Relaxed structures: P21/m Ir4Si5(100) on P63/mmc Mg(10-10)

3 cells of Ir4Si5(100) on 8 of Mg(10-10), with [010] along [1-21-1]; the film is strained by +0.9% and −2.5% in the plane and +0.8% along its normal. The learned potential PET-MAD placed the film on the substrate, for up to three pairs of terminations. DFT then relaxed up to 6 Å on each side of the interface, with the rest of the substrate held and the rest of the film rigid, and the same atoms of each slab alone.

The interface (48 Ir, 80 Mg and 60 Si atoms), relaxed in r2SCAN+rVV10:
188
Lattice="-9.4253 -5.2365 0 6.2835 -10.473 0 0 0 38.4" pbc="T T F"
Mg -3.146 -11.785 7.106
Mg -0.004 -11.785 7.106
Mg 3.138 -11.785 7.106
Mg -6.288 -6.548 7.106
Mg -3.146 -6.548 7.106
Mg -0.004 -6.548 7.106
Mg 3.138 -6.548 7.106
Mg -0.004 -1.312 7.106
Mg -1.575 -14.403 7.869
Mg -4.717 -9.166 7.869
Mg -1.575 -9.166 7.869
Mg 1.567 -9.166 7.869
Mg 4.709 -9.166 7.869
Mg -4.717 -3.93 7.869
Mg -1.575 -3.93 7.869
Mg 1.567 -3.93 7.869
Mg -4.716 -11.783 9.796
Mg -1.574 -11.783 9.796
Mg 1.568 -11.783 9.796
Mg -7.857 -6.546 9.796
Mg -4.716 -6.546 9.796
Mg -1.574 -6.546 9.796
Mg 1.568 -6.546 9.796
Mg -1.574 -1.31 9.796
Mg -3.144 -14.4 10.648
Mg -6.285 -9.163 10.648
Mg -3.144 -9.163 10.648
Mg -0.002 -9.163 10.648
Mg 3.14 -9.163 10.648
Mg -6.285 -3.927 10.648
Mg -3.144 -3.927 10.648
Mg -0.002 -3.927 10.648
Mg -3.142 -11.782 12.502
Mg 0 -11.782 12.502
Mg 3.142 -11.782 12.502
Mg -6.284 -6.546 12.502
Mg -3.142 -6.546 12.502
Mg 0 -6.546 12.502
Mg 3.142 -6.546 12.502
Mg 0 -1.309 12.502
Mg -1.571 -14.4 13.409
Mg -4.713 -9.164 13.409
Mg -1.571 -9.164 13.409
Mg 1.571 -9.164 13.409
Mg 4.713 -9.164 13.409
Mg -4.713 -3.927 13.409
Mg -1.571 -3.927 13.409
Mg 1.571 -3.927 13.409
Mg 1.637 -11.766 15.172
Mg -4.754 -6.561 15.168
Mg -1.587 -6.498 15.196
Mg -1.53 -11.818 15.27
Mg 1.53 -6.586 15.274
Mg -7.89 -6.549 15.329
Mg -4.693 -11.742 15.444
Mg -1.531 -1.25 15.386
Mg -6.34 -9.153 16.019
Mg -3.002 -9.103 15.99
Mg 0.033 -9.27 16.207
Mg -6.22 -4.076 16.195
Mg 3.128 -9.207 16.305
Mg -0.11 -3.957 16.253
Mg -3.189 -3.739 16.286
Mg -3.073 -14.307 16.374
Mg 0.264 -12.006 17.744
Mg -3.306 -6.351 17.689
Mg 2.893 -6.643 18.011
Mg -0.403 -6.823 18.068
Mg 0.102 -1.279 18.119
Mg -4.596 -9.48 18.299
Mg -6.169 -6.692 18.3
Mg 3.155 -12.074 18.723
Mg 1.574 -3.881 18.684
Mg -1.094 -14.463 18.991
Mg 4.767 -9.365 19.014
Mg -1.39 -9.882 19.138
Mg 1.482 -9.323 19.083
Mg -3.664 -11.921 19.466
Si -2.574 -7.237 20.025
Si 0.905 -5.86 20.189
Mg -4.297 -4.472 20.328
Si -5.854 -8.583 20.382
Si 0.23 -12.07 20.47
Ir 3.265 -5.834 20.598
Mg -1.087 -2.95 20.562
Ir -3.441 -9.524 20.738
Ir -0.226 -7.849 20.688
Si -2.782 -13.895 20.898
Si 3.228 -10.294 20.888
Ir 1.427 -3.727 21.519
Ir -4.593 -6.999 21.629
Ir -1.889 -11.809 21.705
Ir 1.041 -10.195 21.733
Ir 4.359 -8.359 21.681
Ir -1.788 -5.475 21.709
Ir -6.722 -3.747 21.731
Ir -3.625 -2.094 21.704
Ir -0.573 -0.347 21.765
Si 1.955 -7.796 21.958
Si -4.354 -11.218 22.191
Si -1.377 -9.464 22.156
Si 2.527 -5.331 22.795
Si -3.781 -8.757 22.923
Si -0.607 -7.102 22.867
Si 0.542 -2.118 23.016
Si -6.316 -8.048 23.116
Si -5.715 -5.54 23.067
Si -8.201 -4.937 23.1
Si -0.065 -4.629 23.192
Si -2.608 -3.845 23.156
Si -5.051 -3.144 23.211
Si -1.961 -1.458 23.204
Si -3.154 -6.329 23.387
Si -1.298 -12.919 23.766
Si 1.79 -11.158 23.799
Si 4.96 -9.446 23.761
Ir 2.538 -8.835 24.111
Ir -3.762 -12.333 24.169
Ir -0.634 -10.589 24.18
Ir -5.228 -9.935 24.239
Ir 1.125 -6.461 24.205
Ir -2.033 -8.207 24.291
Ir -7.286 -6.487 24.697
Ir -4.158 -4.722 24.82
Ir -0.97 -2.991 24.76
Ir -2.46 -14.527 25.223
Ir 0.673 -12.765 25.289
Ir 3.807 -11.026 25.27
Si -2.735 -10.523 25.325
Si 0.429 -8.764 25.298
Si 3.547 -7.023 25.301
Si -6.15 -8.33 25.767
Si 0.168 -4.867 25.767
Si -2.995 -6.592 25.862
Si -6.416 -4.465 26.096
Si -3.274 -2.719 26.096
Si -0.132 -0.974 26.096
Si -3.534 -12.76 26.569
Si -0.392 -11.015 26.569
Si 2.75 -9.269 26.569
Ir -3.804 -8.753 26.56
Ir -0.663 -7.008 26.56
Ir 2.479 -5.262 26.56
Ir -5.28 -6.323 27.093
Ir -2.138 -4.578 27.093
Ir 1.004 -2.832 27.093
Ir -1.074 -13.322 27.616
Ir 2.067 -11.576 27.616
Ir 5.209 -9.831 27.616
Ir -2.503 -10.94 27.735
Ir 0.638 -9.195 27.735
Ir 3.78 -7.449 27.735
Si -4.943 -10.351 28.062
Si -1.801 -8.605 28.062
Si 1.34 -6.86 28.062
Si -4.332 -7.867 28.646
Si -1.19 -6.121 28.646
Si 1.951 -4.376 28.646
Si -6.231 -4.742 28.67
Si -3.089 -2.996 28.67
Si 0.053 -1.251 28.67
Si -6.807 -7.238 28.828
Si -3.665 -5.493 28.828
Si -0.523 -3.747 28.828
Si -2.489 -14.472 28.992
Si 0.653 -12.727 28.992
Si 3.795 -10.981 28.992
Si -1.853 -12.03 29.792
Si 1.289 -10.285 29.792
Si 4.431 -8.539 29.792
Ir -5.73 -9.047 30.023
Ir -2.589 -7.302 30.023
Ir 0.553 -5.556 30.023
Ir -4.28 -11.447 30.127
Ir -1.139 -9.702 30.127
Ir 2.003 -7.956 30.127
Ir -7.777 -5.653 30.253
Ir -4.636 -3.908 30.253
Ir -1.494 -2.162 30.253
Si -3.32 -9.516 30.952
Si -0.178 -7.77 30.952
Si 2.963 -6.025 30.952
Ir -2.956 -13.722 31.098
Ir 0.186 -11.976 31.098
Ir 3.328 -10.231 31.098
Si -0.601 -14.198 31.545
Si 2.541 -12.453 31.545
Si 5.682 -10.707 31.545

The strained slab of P21/m Ir4Si5(100) alone (48 Ir and 60 Si atoms), relaxed in r2SCAN+rVV10:
108
Lattice="-9.4253 -5.2365 0 6.2835 -10.473 0 0 0 25.6" pbc="T T F"
Si -5.644 -9.184 7.166
Si -2.461 -7.42 7.165
Si 0.572 -5.547 7.188
Si 3.471 -10.491 7.597
Ir -3.294 -9.603 7.592
Ir -0.085 -7.837 7.628
Ir 2.932 -6.141 7.632
Si -3.128 -13.692 7.854
Si 0.209 -11.893 7.863
Ir -4.774 -7.21 8.466
Ir -1.651 -5.452 8.451
Ir 1.542 -3.666 8.462
Ir -1.982 -11.86 8.595
Ir 1.389 -10.048 8.567
Ir 4.094 -8.491 8.591
Ir -0.505 -14.206 8.736
Ir 5.775 -10.748 8.703
Ir -3.654 -2.076 8.709
Si -4.417 -11.362 8.884
Si -1.194 -9.555 8.893
Si 1.825 -7.718 9.067
Si -3.754 -8.875 9.697
Si -0.652 -7.087 9.719
Si 2.519 -5.321 9.728
Si -5.726 -5.611 9.894
Si -2.582 -3.889 9.929
Si 0.573 -2.109 9.915
Si -6.287 -8.099 10.086
Si -3.186 -6.378 10.072
Si -8.176 -4.967 10.063
Si -0.025 -4.602 10.052
Si -5.042 -3.244 10.085
Si -1.9 -1.498 10.056
Si 1.855 -11.22 10.647
Si -1.316 -12.951 10.665
Si 4.957 -9.482 10.651
Ir -3.759 -12.377 10.987
Ir -0.606 -10.626 10.987
Ir -5.175 -9.989 11.097
Ir 2.522 -8.878 11.07
Ir -2.049 -8.252 11.091
Ir 1.088 -6.486 11.1
Ir -7.258 -6.522 11.635
Ir -4.123 -4.79 11.641
Ir -0.971 -3.034 11.628
Ir -2.463 -14.556 12.14
Ir 0.688 -12.806 12.145
Ir 3.837 -11.082 12.144
Si -2.72 -10.558 12.155
Si 0.418 -8.828 12.186
Si 3.578 -7.07 12.184
Si -2.975 -6.651 12.648
Si -6.118 -8.391 12.651
Si 0.157 -4.889 12.657
Si -6.397 -4.518 12.963
Si -3.255 -2.772 12.963
Si -0.114 -1.027 12.963
Si -3.515 -12.813 13.436
Si -0.373 -11.068 13.436
Si 2.769 -9.322 13.436
Ir -3.786 -8.806 13.427
Ir -0.644 -7.061 13.427
Ir 2.498 -5.315 13.427
Ir -5.261 -6.376 13.96
Ir -2.12 -4.631 13.96
Ir 1.022 -2.885 13.96
Ir -1.056 -13.375 14.483
Ir 2.086 -11.629 14.483
Ir 5.228 -9.884 14.483
Ir -2.485 -10.993 14.602
Ir 0.657 -9.248 14.602
Ir 3.799 -7.502 14.602
Si -4.925 -10.404 14.93
Si -1.783 -8.658 14.93
Si 1.359 -6.913 14.93
Si -4.314 -7.92 15.513
Si -1.172 -6.174 15.513
Si -6.212 -4.795 15.537
Si 1.97 -4.429 15.513
Si -3.07 -3.049 15.537
Si 0.072 -1.304 15.537
Si -6.788 -7.291 15.695
Si -3.646 -5.546 15.695
Si -0.505 -3.8 15.695
Si -2.47 -14.525 15.859
Si 0.672 -12.78 15.859
Si 3.814 -11.034 15.859
Si -1.834 -12.083 16.659
Si 1.308 -10.338 16.659
Si 4.449 -8.592 16.659
Ir -5.712 -9.1 16.89
Ir -2.57 -7.355 16.89
Ir 0.572 -5.609 16.89
Ir -4.262 -11.5 16.994
Ir -1.12 -9.755 16.994
Ir 2.022 -8.009 16.994
Ir -7.759 -5.706 17.12
Ir -4.617 -3.961 17.12
Ir -1.475 -2.215 17.12
Si -3.301 -9.569 17.819
Si -0.16 -7.824 17.819
Si 2.982 -6.078 17.819
Ir -2.937 -13.775 17.965
Ir 0.204 -12.029 17.965
Ir 3.346 -10.284 17.965
Si -0.583 -14.252 18.412
Si 2.559 -12.506 18.412
Si 5.701 -10.761 18.412
